Relaxed structures: amorphous Co62P21Si9Ni8

A learned potential made each cell by melting and quenching, and DFT then relaxed it at 0 K.

A cell of the glass, with its volume free (Co61Ni8P21Si9), relaxed in r2SCAN:
99
Lattice="10.2642 0 0 0 10.2642 0 0 0 10.2642" pbc="T T T"
Co 7.956 7.234 0.031
Co 5.636 5.992 0.43
Co 1.333 2.415 0.464
Co 7.305 9.392 0.515
Co 5.258 1.893 0.631
Co 8.022 4.82 0.559
Si 9.923 6.203 0.618
Si 9.224 0.3 0.935
P 3.414 5.685 1.119
Co 8.931 2.484 1.18
Co 9.933 8.437 1.267
P 3.251 2.448 1.415
Si 2.004 8.551 1.415
P 6.833 3.263 1.457
Co 5.271 9.896 1.65
Co 4.725 4.013 1.718
P 6.532 7.661 1.705
Ni 2.754 0.366 1.931
Co 4.266 7.586 1.976
Co 1.316 6.508 2.135
Co 7.077 1.162 2.205
Co 10.206 4.341 2.167
Co 8.708 6.543 2.529
Co 6.63 5.27 2.707
Ni 8.311 9.269 2.833
P 10.023 1.93 2.923
Co 4.622 1.695 3.04
Co 1.806 2.472 3.09
Co 3.496 5.701 3.338
Co 0.56 10.099 3.283
Ni 8.182 3.196 3.406
P 10.215 7.935 3.412
P 4.028 9.48 3.354
P 1.638 4.622 3.487
Ni 2.289 8.234 3.662
P 4.755 3.988 3.833
Co 6.755 7.443 3.867
Co 6.036 9.958 3.975
P 6.689 1.887 4.333
Co 0.195 5.992 4.378
Co 2.782 0.641 4.461
Si 8.29 5.247 4.503
Co 4.515 7.595 4.618
Co 8.969 0.947 4.661
Ni 0.133 3.379 4.775
P 7.846 9.221 4.92
Co 6.463 4.077 5.044
Si 2.46 6.659 5.323
Si 2.436 2.751 5.361
P 0.924 0.097 5.501
Co 4.742 2.33 5.472
Co 0.549 8.202 5.519
Co 8.486 7.259 5.612
Co 4.138 4.954 5.716
Si 4.636 0.04 5.794
Si 6.112 6.272 5.863
Co 6.848 0.681 6.123
Co 8.23 2.786 6.086
Co 2.802 8.917 6.109
Ni 1.604 4.73 6.218
Co 6.164 8.537 6.262
Co 8.991 9.682 6.69
Co 0.122 1.679 6.776
P 9.776 4.175 6.822
Co 2.769 1.013 6.888
Co 7.681 5.076 6.967
P 5.856 3.539 7.062
Co 4.278 7.256 7.07
Co 3.527 3.231 7.491
Co 1.667 6.95 7.46
P 9.875 7.682 7.455
P 8.264 1.283 7.713
Co 0.945 9.579 7.721
Co 7.78 7.478 7.881
Co 4.557 9.617 7.902
Co 5.42 1.676 8.107
P 2.7 5.123 8.144
Co 5.106 5.308 8.114
Co 1.007 3.559 8.343
P 2.775 8.595 8.348
Co 7.045 9.704 8.268
P 1.499 1.451 8.577
Co 8.411 3.386 8.587
Co 9.581 5.73 8.616
P 7.153 5.654 9.005
Co 5.66 7.764 9.052
Ni 9.245 9.16 9.196
Co 9.766 1.475 9.306
Co 3.462 6.76 9.409
Co 3.388 1.212 9.541
Co 6.142 3.629 9.5
P 5.519 0.041 9.738
Co 1.051 7.657 9.694
Co 7.361 1.429 9.777
Co 3.493 3.733 9.857
Si 10.001 3.879 10.12
Co 1.613 5.236 10.163
Ni 1.195 10.127 10.203
Co 3.655 9.116 10.253

A cell of the glass, with its volume free (Co63Ni8P21Si9), relaxed in r2SCAN:
101
Lattice="10.3097 0 0 0 10.3097 0 0 0 10.3097" pbc="T T T"
Co 8.072 5.219 0.043
Ni 9.867 7.844 0.102
Si 5.601 5.633 0.185
Co 7.305 7.421 0.208
Co 6.253 9.707 0.346
P 9.585 2.029 0.607
Co 3.636 9.54 0.645
P 6.022 1.922 0.828
P 8.412 9.31 0.756
Ni 3.462 6.922 0.89
Co 0.907 6.188 1.193
Si 1.58 8.468 1.2
Co 10.285 0.009 1.282
Co 7.703 3.323 1.338
Co 10.059 4.157 1.316
P 5.381 7.878 1.424
Co 1.396 2.187 1.514
Co 7.798 0.874 1.634
Co 5.202 3.916 1.626
Co 4.017 1.699 1.725
Co 2.69 4.387 1.892
Si 8.878 6.257 1.926
Co 6.612 6.083 2.219
Si 2.341 0.224 2.272
Co 7.19 8.607 2.466
Co 10.135 8.159 2.77
Si 5.758 10.294 2.777
Co 9.517 2.099 2.88
Co 4.182 5.955 2.976
Co 2.081 6.975 2.965
Co 3.938 8.557 2.982
Ni 6.237 2.167 3.201
P 0.97 3.526 3.228
P 10.128 0.028 3.567
Co 8.046 4.287 3.58
P 5.906 4.558 3.614
Co 0.039 5.537 3.57
Co 3.946 3.235 3.723
Co 1.425 1.486 3.911
Co 7.99 0.351 3.965
Co 3.91 0.663 3.974
Ni 8.235 6.971 4.061
Co 2.328 4.924 4.228
Co 1.783 9.283 4.195
Ni 5.68 7.393 4.358
P 8.118 2.302 4.715
P 0.707 7.318 4.731
Si 7.309 8.83 4.943
Co 9.917 3.464 5.003
Co 4.649 5.325 5.181
Co 2.846 7.1 5.219
Co 9.666 8.92 5.246
Co 5.896 0.593 5.343
P 9.011 5.421 5.314
Si 4.087 9.01 5.304
Co 6.28 3.217 5.449
P 2.371 0.778 5.71
Co 4.127 2.22 5.874
Co 6.918 5.566 5.858
Co 10.248 0.948 5.974
Co 1.608 2.821 6.033
Co 0.798 5.501 6.029
P 3.168 4.186 6.076
Co 7.917 0.025 6.742
Co 8.077 7.476 6.697
Co 5.883 8.684 6.702
Co 1.683 9.226 6.694
Co 8.47 2.358 6.905
P 5.188 6.59 6.892
Co 4.038 0.143 7.132
Ni 4.951 4.221 7.362
Co 8.861 5.009 7.409
P 2.056 6.524 7.395
Co 3.631 7.936 7.419
Co 6.02 1.75 7.451
P 0.109 3.314 7.538
P 9.95 9.624 7.463
P 7.082 3.8 7.672
Ni 0.064 7.478 7.651
Ni 1.79 1.201 7.913
Co 2.153 4.337 7.957
Si 3.763 2.429 8.115
Co 6.58 5.877 8.415
P 6.247 9.976 8.381
P 8.578 6.801 8.772
Co 8.311 9.078 8.847
Co 9.793 0.993 8.879
Co 3.927 5.842 8.908
P 3.3 9.439 8.853
Co 8.813 3.291 9.267
Co 0.09 5.453 9.323
Co 7.458 1.302 9.387
Co 1.899 7.334 9.393
Co 5.098 7.909 9.419
Co 6.013 3.497 9.548
Co 1.22 9.629 9.453
Co 4.759 1.062 9.583
Co 0.958 2.979 9.563
Si 2.476 1.217 10.136
P 2.157 5.059 10.103
Co 3.49 3.352 10.179

A cell of the glass, with its volume free (Co61Ni8P21Si9), relaxed in r2SCAN:
99
Lattice="10.2645 0 0 0 10.2645 0 0 0 10.2645" pbc="T T T"
Co 2.277 4.412 0.05
Si 4.014 2.299 0.057
P 4.146 5.526 0.169
Co 2.383 6.928 0.164
Co 9.436 7.76 0.207
P 7.295 6.95 0.269
Co 8.91 1.915 0.449
Ni 2.843 0.112 0.601
Ni 1.242 2.011 1.024
Si 3.951 8.426 1.029
Co 5.431 0.629 1.079
Co 8.03 9.88 1.253
Co 0.235 9.97 1.291
Co 6.092 8.327 1.67
Ni 7.57 4.281 1.777
Co 0.455 6.436 1.99
Co 7.269 1.869 2.123
P 5.476 3.235 2.054
Ni 10.053 3.516 2.098
P 2.12 3.697 2.145
Co 5.416 5.583 2.072
Co 3.568 2.006 2.179
Co 2.951 5.843 2.206
Co 8.085 6.706 2.262
P 9.621 8.328 2.338
Co 2.023 8.403 2.296
Si 9.48 1.319 2.628
Si 1.841 0.465 2.818
Co 4.112 9.961 2.884
P 6.475 0.025 2.96
P 9.279 5.104 3.236
Co 4.18 7.548 3.425
P 6.377 7.17 3.598
Co 7.835 8.754 3.607
Co 3.864 3.931 3.652
Co 1.279 4.853 3.76
Co 5.514 1.846 3.92
P 1.955 6.948 3.948
Co 10.258 9.75 3.919
Co 8.168 3.172 3.965
Co 9.9 7.118 4.26
Co 7.975 0.835 4.543
Co 3.038 1.461 4.484
Co 0.279 2.088 4.504
Co 7.729 5.624 4.635
Co 5.272 5.729 4.689
P 6.253 3.877 4.786
Co 2.641 9.041 4.777
Co 5.389 9.516 4.827
Si 2.042 3.371 5.322
Co 9.86 4.401 5.422
Co 3.143 5.518 5.421
P 8.525 9.091 5.587
Si 1.308 0.468 5.723
Co 6.795 7.716 5.778
P 4.827 1.179 5.888
Co 4.271 7.564 5.924
P 8.853 2.555 6.02
Ni 4.428 3.539 6.142
Co 1.141 6.3 6.09
Co 6.693 2.333 6.198
Co 0.32 8.611 6.231
Co 8.974 6.558 6.483
Co 9.338 0.502 6.726
Co 2.92 1.743 6.883
Co 7.806 4.524 6.892
P 2.345 8.15 6.914
Co 4.152 9.733 6.987
Co 0.52 2.54 7.074
Co 5.274 5.661 7.126
Co 6.914 10.138 7.16
Co 2.278 4.178 7.479
Si 0.032 4.897 7.55
P 5.616 8.274 7.623
Co 1.211 0.14 8.007
P 6.215 3.605 8.01
Co 3.177 6.255 8.03
Co 7.102 6.726 8.01
Si 9.045 8.244 8.03
Co 5.221 1.595 8.145
Co 8.221 2.271 8.263
Co 0.76 7.146 8.43
P 3.29 0.561 8.697
Co 4.244 3.983 8.816
Co 2.852 8.683 8.929
Co 2.166 2.356 9.039
Co 8.867 5.759 9.04
P 0.135 1.628 9.127
Ni 9.227 10.127 9.234
Ni 7.243 8.741 9.364
Co 5.038 9.704 9.424
Co 0.057 3.735 9.489
Si 7.066 0.711 9.614
Co 5.124 7.287 9.59
Ni 6.367 5.163 9.842
P 0.945 8.998 9.785
P 8.241 3.898 10.028
Co 6.317 2.757 10.164
P 0.476 5.818 10.191

A cell of the glass, with its volume free (Co63Ni8P21Si9), relaxed in r2SCAN:
101
Lattice="10.3424 0 0 0 10.3424 0 0 0 10.3424" pbc="T T T"
Co 8.954 0.988 0.026
Co 9.446 3.487 0.024
P 3.454 3.757 0.093
P 6.884 4.029 0.232
Co 0.453 7.455 0.268
Co 1.001 1.807 0.478
Co 1.777 5.164 0.541
P 9.798 5.57 0.738
Co 6.323 6.058 0.916
P 9.572 9.161 0.87
Co 1.699 9.681 1.026
Co 3.458 1.759 1.126
Co 5.592 0.111 1.211
Co 8.484 7.192 1.308
Co 7.211 2.216 1.383
P 3.831 9.165 1.441
Ni 5.142 3.88 1.692
P 1.934 6.977 1.804
Si 6.466 8.322 1.843
P 9.363 2.351 1.853
Co 4.327 7.095 2.003
Co 10.172 0.417 2.19
Ni 7.816 10.216 2.181
Co 7.735 4.697 2.381
Co 10.29 4.295 2.461
P 2.147 4.405 2.527
Co 0.17 8.219 2.741
Si 1.682 1.559 2.756
Si 5.423 1.685 2.821
P 5.718 5.66 3.035
Ni 3.54 0.217 3.105
Co 3.469 2.79 3.339
Co 2.651 8.285 3.348
Si 9.289 6.311 3.363
Ni 8.014 8.239 3.611
Ni 5.845 9.628 3.707
Co 3.755 5.167 3.771
Co 1.269 6.117 3.806
P 9.168 10.262 4.019
Co 7.324 1.436 4.106
Co 9.908 2.169 4.055
Co 1.114 10.086 4.132
P 8.098 3.538 4.229
Co 5.854 3.679 4.26
Co 1.565 3.85 4.606
Co 7.254 5.918 4.567
Co 4.583 7.336 4.673
Co 4.697 1.326 5.041
Si 0.953 7.995 4.971
Co 9.703 4.75 5.135
Si 3.168 9.629 5.209
Co 2.15 1.544 5.327
P 6.682 7.843 5.441
Co 3.784 3.533 5.574
Co 7.826 9.703 5.619
Co 9.072 7.361 5.701
Si 2.895 5.692 5.801
Co 10.058 0.554 6.012
P 0.29 2.65 6.09
Co 5.25 5.356 6.117
Co 5.225 9.333 6.14
P 6.466 0.864 6.172
Co 8.309 2.09 6.307
Co 7.513 4.289 6.351
Co 0.951 6.428 6.567
Co 5.793 2.895 6.847
Co 3.129 7.854 6.817
Co 1.128 9.267 6.797
Co 7.2 6.498 7.121
P 9.264 9.135 7.122
P 3.707 2.121 7.169
Ni 1.818 3.809 7.155
P 9.236 5.731 7.16
Co 3.069 0.119 7.457
Co 9.603 3.71 7.665
Co 6.753 8.816 7.938
Co 8.102 0.471 8.059
Co 5.447 0.745 8.079
Co 4.058 4.16 8.134
Co 4.907 6.793 8.091
P 4.515 9.011 8.237
Co 2.629 5.915 8.345
Ni 0.077 1.562 8.397
Co 6.189 4.701 8.46
Si 1.222 7.736 8.511
Co 9.028 7.514 8.554
Co 7.679 2.765 8.743
Co 0.302 5.571 8.914
Co 2.755 2.202 9.071
Co 10.196 9.544 9.119
P 1.709 0.282 9.246
P 1.005 3.517 9.222
Co 8.262 5.336 9.437
Si 6.915 7.066 9.355
Ni 5.3 2.531 9.832
Co 3.75 10.233 9.849
P 6.741 0.818 9.867
Co 4.323 5.743 10.115
Co 2.899 7.597 10.166
Co 5.23 8.206 10.24
Co 7.642 9.169 10.172
